Relaxed structures: P63/mmc C(0001) on Pm-3m K3OI(100)

15 cells of C(0001) on 3 of K3OI(100), with [11-20] along [011]; the film is strained by +4.9% and +0.9% in the plane and +0.5% along its normal. The learned potential PET-MAD placed the film on the substrate, for up to three pairs of terminations. DFT then relaxed up to 6 Å on each side of the interface, with the rest of the substrate held and the rest of the film rigid, and the same atoms of each slab alone.

The interface (120 C, 12 I, 36 K and 12 O atoms), relaxed in r2SCAN+rVV10:
180
Lattice="5.2581 5.2581 0 -10.5163 5.2581 0 0 0 46.08" pbc="T T F"
K -2.627 2.629 6.765
K -7.885 7.887 6.765
K -2.626 7.887 6.765
I -0.005 0.002 6.856
I -5.263 5.26 6.856
I -0.005 5.26 6.856
O -2.624 2.631 9.292
O -7.883 7.889 9.292
O -2.624 7.889 9.292
K -5.247 2.636 9.35
K 0.012 2.636 9.35
K -7.893 5.259 9.355
K -2.634 5.259 9.355
K 2.624 5.259 9.355
K -5.247 7.894 9.35
I 0 0 11.948
K -2.629 2.629 11.948
K 2.629 2.629 11.948
I -5.258 5.258 11.948
I 0 5.258 11.948
K -2.629 7.887 11.948
K -5.258 2.629 14.577
O -2.629 2.629 14.577
K 0 2.629 14.577
O 2.629 2.629 14.577
K -7.887 5.258 14.577
K -2.629 5.258 14.577
K 2.629 5.258 14.577
K -5.258 7.887 14.577
O -2.629 7.887 14.577
I 0 0 17.206
K -2.629 2.629 17.206
K 2.629 2.629 17.206
I -5.258 5.258 17.206
I 0 5.258 17.206
K -2.629 7.887 17.206
K -5.258 2.629 19.835
O -2.629 2.629 19.835
K 0 2.629 19.835
O 2.629 2.629 19.835
K -7.887 5.258 19.835
K -2.629 5.258 19.835
K 2.629 5.258 19.835
K -5.258 7.887 19.835
O -2.629 7.887 19.835
I 0.007 0.008 22.523
K -2.628 2.628 22.458
I -5.257 5.26 22.518
I 0.004 5.259 22.517
K -7.869 7.898 22.472
K -2.636 7.889 22.461
O -2.626 2.638 24.974
O 2.641 2.64 24.998
O -2.62 7.888 24.977
K -5.259 2.631 25.252
K 0.006 2.642 25.25
K -7.876 5.262 25.263
K -2.619 5.257 25.26
K 2.633 5.278 25.296
K -5.239 7.898 25.312
C -1.328 0.937 28.344
C 0.079 1.288 28.347
C -2.378 1.988 28.345
C 1.833 3.039 28.349
C -2.027 3.388 28.347
C -4.479 4.092 28.345
C -5.531 5.142 28.342
C -0.272 5.145 28.341
C -9.388 5.492 28.344
C 1.134 5.494 28.349
C -1.323 6.195 28.347
C -5.179 6.545 28.349
C -3.776 6.898 28.349
C 1.477 6.897 28.349
C -7.632 7.248 28.346
C -3.428 8.297 28.345
C -2.026 8.648 28.347
C -5.883 8.998 28.348
C -4.478 9.346 28.344
C -4.831 2.691 28.351
C 0.429 2.69 28.356
C -0.624 3.743 28.35
C -3.073 4.443 28.353
C 2.181 4.44 28.353
C -6.937 4.791 28.355
C 3.584 4.791 28.35
C -7.984 5.849 28.356
C -2.727 5.846 28.35
C -6.228 7.597 28.355
C -0.977 7.597 28.35
C -0.052 1.411 31.688
C 1.354 1.758 31.685
C -2.508 2.112 31.683
C -1.102 2.459 31.685
C -4.96 2.811 31.686
C -3.555 3.162 31.688
C 1.698 3.163 31.689
C 3.104 3.509 31.686
C -6.008 3.861 31.689
C -0.753 3.863 31.689
C 0.651 4.214 31.686
C -8.463 4.563 31.687
C -3.206 4.566 31.689
C -1.8 4.913 31.687
C 3.452 4.913 31.688
C -5.664 5.267 31.693
C 4.857 5.264 31.69
C -4.257 5.613 31.687
C 1 5.618 31.686
C -8.113 5.967 31.689
C 2.406 5.965 31.685
C -6.709 6.318 31.687
C -1.456 6.319 31.688
C -0.05 6.665 31.691
C -3.909 7.017 31.688
C -2.504 7.368 31.688
C -6.36 7.722 31.689
C -4.955 8.069 31.689
C -2.155 8.773 31.687
C -4.61 9.474 31.689
C -1.49 1.091 35.071
C -0.087 1.44 35.071
C -2.541 2.141 35.071
C -4.994 2.842 35.071
C 0.262 2.844 35.071
C 1.666 3.193 35.071
C -2.191 3.545 35.071
C -0.788 3.894 35.071
C -4.645 4.246 35.071
C -3.242 4.595 35.071
C 2.015 4.596 35.071
C -7.099 4.947 35.071
C 3.419 4.945 35.071
C -5.695 5.296 35.071
C -0.439 5.298 35.071
C -9.553 5.648 35.071
C 0.965 5.646 35.071
C -8.149 5.997 35.071
C -2.892 5.999 35.071
C -1.489 6.348 35.071
C -5.346 6.7 35.071
C -3.943 7.049 35.071
C 1.314 7.05 35.071
C -7.8 7.401 35.071
C -6.396 7.75 35.071
C -1.14 7.751 35.071
C -3.594 8.452 35.071
C -2.19 8.801 35.071
C -6.047 9.153 35.071
C -4.644 9.502 35.071
C -0.065 1.371 38.661
C 1.339 1.719 38.661
C -2.519 2.072 38.661
C -1.115 2.421 38.661
C -4.973 2.773 38.661
C -3.569 3.122 38.661
C 1.688 3.123 38.661
C 3.091 3.472 38.661
C -6.023 3.823 38.661
C -0.766 3.824 38.661
C 0.638 4.173 38.661
C -8.476 4.524 38.661
C -3.22 4.526 38.661
C -1.816 4.874 38.661
C 3.441 4.876 38.661
C -5.674 5.227 38.661
C 4.844 5.225 38.661
C -4.27 5.575 38.661
C 0.987 5.577 38.661
C -8.127 5.928 38.661
C 2.39 5.926 38.661
C -6.724 6.277 38.661
C -1.467 6.278 38.661
C -0.063 6.627 38.661
C -3.921 6.979 38.661
C -2.517 7.328 38.661
C -6.375 7.68 38.661
C -4.971 8.029 38.661
C -2.168 8.732 38.661
C -4.622 9.433 38.661

The slab of Pm-3m K3OI(100) alone (12 I, 36 K and 12 O atoms), relaxed in r2SCAN+rVV10:
60
Lattice="5.2581 5.2581 0 -10.5163 5.2581 0 0 0 32" pbc="T T F"
K -2.627 2.629 6.805
K -7.885 7.887 6.805
K -2.626 7.887 6.805
I -0.005 0.002 6.896
I -5.263 5.26 6.896
I -0.005 5.26 6.896
O -2.624 2.631 9.332
O -7.883 7.889 9.332
O -2.624 7.889 9.332
K -5.247 2.636 9.39
K 0.012 2.636 9.39
K -7.893 5.259 9.395
K -2.634 5.259 9.395
K 2.624 5.259 9.395
K -5.247 7.894 9.39
I 0 0 11.988
K -2.629 2.629 11.988
K 2.629 2.629 11.988
I -5.258 5.258 11.988
I 0 5.258 11.988
K -2.629 7.887 11.988
K -5.258 2.629 14.617
O -2.629 2.629 14.617
K 0 2.629 14.617
O 2.629 2.629 14.617
K -7.887 5.258 14.617
K -2.629 5.258 14.617
K 2.629 5.258 14.617
K -5.258 7.887 14.617
O -2.629 7.887 14.617
I 0 0 17.246
K -2.629 2.629 17.246
K 2.629 2.629 17.246
I -5.258 5.258 17.246
I 0 5.258 17.246
K -2.629 7.887 17.246
K -5.258 2.629 19.875
O -2.629 2.629 19.875
K 0 2.629 19.875
O 2.629 2.629 19.875
K -7.887 5.258 19.875
K -2.629 5.258 19.875
K 2.629 5.258 19.875
K -5.258 7.887 19.875
O -2.629 7.887 19.875
K -2.631 2.627 22.49
K 2.627 2.627 22.49
K -2.631 7.885 22.49
I -5.26 5.256 22.554
I -0.001 5.256 22.554
I 5.257 5.256 22.554
O -2.629 2.628 25.049
O -7.887 7.886 25.049
O -2.629 7.886 25.049
K -5.254 2.628 25.207
K 0.004 2.628 25.207
K -7.886 5.259 25.201
K -2.628 5.259 25.201
K 2.63 5.259 25.201
K -5.254 7.886 25.207

The strained slab of P63/mmc C(0001) alone (120 C atoms), relaxed in r2SCAN+rVV10:
120
Lattice="5.2581 5.2581 0 -10.5163 5.2581 0 0 0 24" pbc="T T F"
C -1.428 0.998 6.954
C -0.022 1.343 6.957
C -2.473 2.048 6.961
C -4.923 2.746 6.96
C 0.326 2.75 6.958
C 1.733 3.096 6.956
C -2.126 3.452 6.956
C -0.721 3.799 6.955
C -4.578 4.153 6.957
C -3.171 4.501 6.959
C 2.078 4.502 6.955
C -7.037 4.853 6.958
C 3.483 4.851 6.956
C -5.631 5.197 6.961
C -0.372 5.203 6.957
C -9.488 5.555 6.959
C 1.032 5.552 6.957
C -8.082 5.904 6.955
C -2.826 5.908 6.958
C -1.418 6.253 6.957
C -5.286 6.602 6.957
C -3.88 6.95 6.962
C 1.382 6.955 6.953
C -7.733 7.309 6.958
C -6.327 7.657 6.959
C -1.073 7.66 6.957
C -3.53 8.355 6.961
C -2.125 8.705 6.956
C -5.982 9.063 6.957
C -4.575 9.406 6.956
C 2.494 5.863 10.35
C 0.039 1.304 10.355
C 1.446 1.65 10.351
C -2.419 2.01 10.352
C -1.011 2.352 10.351
C -4.872 2.713 10.352
C -3.467 3.058 10.354
C 1.793 3.056 10.357
C 3.199 3.408 10.35
C -5.92 3.76 10.354
C -0.66 3.758 10.353
C 0.746 4.106 10.35
C -8.367 4.454 10.352
C -3.114 4.461 10.352
C -1.709 4.804 10.355
C 3.541 4.815 10.354
C -5.57 5.164 10.352
C 4.95 5.154 10.353
C -4.163 5.508 10.354
C 1.088 5.514 10.351
C -8.023 5.86 10.355
C -6.618 6.212 10.351
C -1.361 6.208 10.353
C 0.041 6.565 10.357
C -3.813 6.913 10.354
C -2.407 7.257 10.354
C -6.271 7.617 10.353
C -4.864 7.958 10.352
C -2.064 8.662 10.355
C -4.515 9.364 10.355
C -1.416 1.012 13.761
C -0.012 1.361 13.761
C -2.466 2.062 13.761
C -4.92 2.763 13.761
C 0.337 2.764 13.761
C 1.74 3.113 13.761
C -2.117 3.465 13.761
C -0.714 3.814 13.761
C -4.571 4.166 13.761
C -3.167 4.515 13.761
C 2.09 4.517 13.761
C -7.025 4.867 13.761
C 3.493 4.866 13.761
C -5.621 5.216 13.761
C -0.364 5.218 13.761
C -9.478 5.569 13.761
C 1.039 5.567 13.761
C -8.075 5.918 13.761
C -2.818 5.919 13.761
C -1.415 6.268 13.761
C -5.272 6.62 13.761
C -3.868 6.969 13.761
C 1.388 6.971 13.761
C -7.726 7.321 13.761
C -6.322 7.67 13.761
C -1.065 7.672 13.761
C -3.519 8.373 13.761
C -2.116 8.722 13.761
C -5.973 9.074 13.761
C -4.569 9.423 13.761
C 0.009 1.291 17.351
C 1.413 1.64 17.351
C -2.445 1.992 17.351
C -1.041 2.341 17.351
C -4.898 2.693 17.351
C -3.495 3.042 17.351
C 1.762 3.044 17.351
C 3.166 3.393 17.351
C -5.948 3.743 17.351
C -0.692 3.745 17.351
C 0.712 4.094 17.351
C -8.402 4.444 17.351
C -3.146 4.446 17.351
C -1.742 4.795 17.351
C 3.515 4.797 17.351
C -5.599 5.147 17.351
C 4.918 5.146 17.351
C -4.196 5.496 17.351
C 1.061 5.498 17.351
C -8.053 5.848 17.351
C 2.465 5.847 17.351
C -6.649 6.197 17.351
C -1.393 6.199 17.351
C 0.011 6.548 17.351
C -3.847 6.9 17.351
C -2.443 7.249 17.351
C -6.3 7.601 17.351
C -4.897 7.95 17.351
C -2.094 8.653 17.351
C -4.548 9.354 17.351

The interface (120 C, 12 I, 36 K and 12 O atoms), relaxed in r2SCAN+rVV10:
180
Lattice="5.2581 5.2581 0 -10.5163 5.2581 0 0 0 46.08" pbc="T T F"
K -5.253 2.63 6.793
K 0.005 2.63 6.793
K -7.885 5.262 6.789
K -2.627 5.262 6.789
K 2.631 5.262 6.789
K -5.253 7.888 6.793
O -2.63 2.628 6.925
O 2.628 2.628 6.925
O -2.63 7.886 6.925
I -5.26 5.254 9.432
I -0.002 5.254 9.432
I -5.26 10.512 9.432
K -2.636 2.627 9.501
K 2.623 2.627 9.501
K -2.636 7.885 9.501
K -5.258 2.629 12.11
O -2.629 2.629 12.11
K 0 2.629 12.11
O 2.629 2.629 12.11
K -7.887 5.258 12.11
K -2.629 5.258 12.11
K 2.629 5.258 12.11
K -5.258 7.887 12.11
O -2.629 7.887 12.11
I 0 0 14.739
K -2.629 2.629 14.739
K 2.629 2.629 14.739
I -5.258 5.258 14.739
I 0 5.258 14.739
K -2.629 7.887 14.739
K -5.258 2.629 17.368
O -2.629 2.629 17.368
K 0 2.629 17.368
O 2.629 2.629 17.368
K -7.887 5.258 17.368
K -2.629 5.258 17.368
K 2.629 5.258 17.368
K -5.258 7.887 17.368
O -2.629 7.887 17.368
I 0 0 19.997
K -2.629 2.629 19.997
K 2.629 2.629 19.997
I -5.258 5.258 19.997
I 0 5.258 19.997
K -2.629 7.887 19.997
K -0.002 2.629 22.641
K -7.887 5.258 22.634
K -2.628 5.256 22.64
K 2.628 5.258 22.64
K -5.258 7.887 22.634
K 0 7.886 22.64
O -2.63 2.628 22.662
O 2.629 2.628 22.654
O -2.629 7.886 22.654
I -5.259 5.258 25.054
I -0.001 5.255 25.057
I -5.257 10.514 25.054
K -2.631 2.624 25.248
K -7.883 7.884 25.229
K -2.631 7.889 25.228
C -0.615 0.462 28.683
C 0.788 0.807 28.681
C -1.666 1.506 28.673
C -4.119 2.208 28.672
C 1.134 2.211 28.675
C 2.541 2.563 28.675
C -1.317 2.911 28.667
C 0.088 3.263 28.672
C -3.776 3.614 28.675
C -2.368 3.96 28.673
C 2.892 3.969 28.676
C -6.225 4.314 28.675
C 4.297 4.317 28.676
C -4.821 4.665 28.679
C 0.433 4.666 28.676
C -8.678 5.02 28.672
C 1.837 5.013 28.673
C -7.272 5.364 28.676
C -2.019 5.364 28.675
C -0.615 5.713 28.683
C -4.47 6.066 28.678
C -3.067 6.415 28.671
C 2.187 6.416 28.667
C -6.923 6.77 28.673
C -5.516 7.118 28.675
C -0.265 7.115 28.674
C -2.722 7.821 28.673
C -1.313 8.166 28.673
C -5.174 8.524 28.675
C -3.769 8.874 28.677
C 0.783 0.824 32.045
C -1.671 1.526 32.045
C -0.265 1.873 32.045
C -4.124 2.224 32.043
C -2.719 2.573 32.047
C 2.535 2.579 32.044
C -5.172 3.273 32.045
C 0.082 3.277 32.046
C 1.485 3.627 32.047
C -7.625 3.975 32.045
C -2.37 3.978 32.044
C -0.966 4.325 32.044
C 4.288 4.328 32.045
C -4.825 4.678 32.043
C -3.42 5.026 32.044
C 1.836 5.031 32.044
C -7.278 5.38 32.047
C 3.241 5.379 32.046
C -5.873 5.727 32.048
C -0.619 5.729 32.046
C 0.785 6.077 32.044
C -8.326 6.431 32.042
C -3.073 6.431 32.047
C -1.667 6.779 32.043
C -5.526 7.133 32.045
C -4.12 7.482 32.046
C -6.574 8.181 32.046
C -1.319 8.185 32.046
C -3.774 8.888 32.044
C -4.824 9.936 32.046
C -0.629 0.475 35.408
C 0.774 0.824 35.408
C -1.679 1.525 35.408
C -4.133 2.226 35.408
C 1.123 2.228 35.408
C 2.527 2.577 35.408
C -1.33 2.929 35.408
C 0.073 3.278 35.408
C -3.784 3.63 35.408
C -2.381 3.979 35.408
C 2.876 3.98 35.408
C -6.238 4.331 35.408
C 4.28 4.329 35.408
C -4.834 4.68 35.408
C 0.422 4.681 35.408
C -8.692 5.032 35.408
C 1.826 5.03 35.408
C -7.288 5.381 35.408
C -2.031 5.383 35.408
C -0.628 5.731 35.408
C -4.485 6.084 35.408
C -3.082 6.433 35.408
C 2.175 6.434 35.408
C -6.939 6.785 35.408
C -5.536 7.134 35.408
C -0.279 7.135 35.408
C -2.733 7.836 35.408
C -1.329 8.185 35.408
C -5.186 8.537 35.408
C -3.783 8.886 35.408
C -1.658 1.456 38.998
C -0.254 1.804 38.999
C -4.112 2.157 38.998
C -2.708 2.506 38.999
C -5.162 3.207 38.999
C 0.095 3.208 38.998
C 1.499 3.557 38.999
C -7.615 3.908 38.999
C -2.359 3.909 38.998
C -0.955 4.258 38.999
C -4.813 4.611 38.998
C -3.409 4.959 38.999
C 1.848 4.961 38.998
C -7.266 5.312 38.998
C 3.251 5.31 38.999
C -5.863 5.66 38.999
C -0.606 5.662 38.998
C -9.72 6.013 38.998
C 0.798 6.011 38.999
C -8.316 6.362 38.999
C -3.06 6.363 38.998
C -1.656 6.712 38.999
C -5.514 7.064 38.998
C -4.11 7.413 38.999
C -7.968 7.765 38.998
C -6.564 8.114 38.999
C -1.307 8.116 38.998
C -3.761 8.817 38.998
C -6.215 9.518 38.998
C -4.811 9.867 38.999
